Relaxed crystal structures

Ra2Ba3Ta4O15 (P-3m1), relaxed in r2SCAN:
{"group": "P-3m1", "cell": {"a": 5.825, "c": 12.006}, "sites": [["Ba", "1a", 0, 0, 0], ["Ba", "2d", "1/3", "2/3", 0.2089], ["Ra", "2d", "1/3", "2/3", 0.5707], ["Ta", "2c", 0, 0, 0.3085], ["Ta", "2d", "1/3", "2/3", 0.898], ["O", "3e", 0.5, 0, 0], ["O", "6i", 0.1622, 0.8378, 0.3805], ["O", "6i", 0.1692, 0.8308, 0.8124]]}

Ba3Sr2Ta4O15 (P-3m1), relaxed in r2SCAN:
{"group": "P-3m1", "cell": {"a": 5.754, "c": 11.64}, "sites": [["Ba", "1a", 0, 0, 0], ["Ba", "2d", "1/3", "2/3", 0.2145], ["Sr", "2d", "1/3", "2/3", 0.5583], ["Ta", "2c", 0, 0, 0.3211], ["Ta", "2d", "1/3", "2/3", 0.8934], ["O", "3e", 0.5, 0, 0], ["O", "6i", 0.1653, 0.8347, 0.3937], ["O", "6i", 0.1683, 0.8317, 0.8049]]}
